Relaxed structures: I4/mmm In(001) on Pm-3m PdCu3(100)

5 cells of In(001) on 4 of PdCu3(100), with [2-10] along [010]; the film is strained by −0.9% and −0.9% in the plane and +2.2% along its normal. The learned potential PET-MAD placed the film on the substrate, for up to three pairs of terminations. DFT then relaxed up to 6 Å on each side of the interface, with the rest of the substrate held and the rest of the film rigid, and the same atoms of each slab alone.

The strained slab of I4/mmm In(001) alone (In25), relaxed in r2SCAN+rVV10:
25
Lattice="7.3305 0 0 0 7.3305 0 0 0 23.04" pbc="T T F"
In 6.261 0.14 6.43
In 1.863 1.607 6.43
In 4.795 3.073 6.43
In 0.396 4.539 6.43
In 3.329 6.005 6.43
In 4.062 0.873 8.926
In 6.994 2.339 8.926
In 2.596 3.805 8.926
In 5.528 5.271 8.926
In 1.13 6.737 8.926
In 6.262 0.141 11.52
In 1.864 1.607 11.52
In 4.796 3.074 11.52
In 0.398 4.54 11.52
In 3.33 6.006 11.52
In 4.063 0.867 13.892
In 6.995 2.333 13.892
In 2.597 3.799 13.892
In 5.529 5.266 13.892
In 1.131 6.732 13.892
In 6.263 0.139 16.281
In 1.864 1.605 16.281
In 4.797 3.071 16.281
In 0.398 4.538 16.281
In 3.33 6.004 16.281

The interface (Cu48In25Pd16), relaxed in r2SCAN+rVV10:
89
Lattice="7.3305 0 0 0 7.3305 0 0 0 38.4" pbc="T T F"
Pd 3.663 3.664 7.006
Pd 7.328 3.664 7.006
Pd 3.663 7.33 7.006
Pd 7.328 7.33 7.006
Cu 1.832 1.83 7.168
Cu 5.497 1.83 7.168
Cu 1.832 5.496 7.168
Cu 5.497 5.496 7.168
Cu 0.002 1.832 8.848
Cu 3.667 1.832 8.848
Cu 1.831 3.663 8.848
Cu 5.496 3.663 8.848
Cu 0.002 5.497 8.848
Cu 3.667 5.497 8.848
Cu 1.831 7.328 8.848
Cu 5.496 7.328 8.848
Pd 0 -0.001 10.67
Pd 3.665 -0.001 10.67
Cu 1.831 1.832 10.675
Cu 5.497 1.832 10.675
Pd 0 3.665 10.67
Pd 3.665 3.665 10.67
Cu 1.831 5.497 10.675
Cu 5.497 5.497 10.675
Cu 1.833 0 12.476
Cu 5.498 0 12.476
Cu 0 1.833 12.476
Cu 3.665 1.833 12.476
Cu 1.833 3.665 12.476
Cu 5.498 3.665 12.476
Cu 0 5.498 12.476
Cu 3.665 5.498 12.476
Pd 0 0 14.309
Pd 3.665 0 14.309
Cu 1.833 1.833 14.309
Cu 5.498 1.833 14.309
Pd 0 3.665 14.309
Pd 3.665 3.665 14.309
Cu 1.833 5.498 14.309
Cu 5.498 5.498 14.309
Cu 3.669 1.832 16.138
Cu 7.325 1.832 16.139
Cu 1.833 3.67 16.138
Cu 5.498 3.671 16.128
Cu 3.67 5.498 16.128
Cu 7.326 5.499 16.128
Cu 1.833 7.326 16.138
Cu 5.497 7.326 16.128
Cu 1.833 1.833 17.919
Cu 5.498 1.833 17.942
Cu 1.833 5.498 17.941
Pd 3.689 3.685 17.965
Pd 7.31 3.687 17.963
Cu 5.498 5.498 17.983
Pd 3.686 7.308 17.966
Pd 7.309 7.311 17.965
Cu 3.685 1.834 19.717
Cu 7.309 1.829 19.718
Cu 1.829 3.687 19.714
Cu 1.835 7.311 19.721
Cu 5.494 0.018 19.859
Cu 5.504 3.646 19.856
Cu 0.018 5.503 19.855
Cu 3.646 5.494 19.859
In 0.285 0.246 21.82
In 3.42 0.296 21.821
In 0.249 3.384 21.811
In 3.37 3.417 21.812
In 5.488 5.491 21.943
In 1.736 1.878 24.326
In 5.927 0.42 24.437
In 4.854 3.311 24.504
In 0.277 4.994 24.472
In 3.163 6.073 24.478
In 3.945 1.148 27.123
In 6.877 2.614 27.123
In 2.478 4.08 27.123
In 5.411 5.546 27.123
In 1.012 7.013 27.123
In 6.144 0.408 29.496
In 1.746 1.874 29.496
In 4.678 3.34 29.496
In 0.28 4.806 29.496
In 3.212 6.272 29.496
In 3.945 1.146 31.885
In 6.878 2.612 31.885
In 2.479 4.078 31.885
In 5.412 5.544 31.885
In 1.013 7.01 31.885
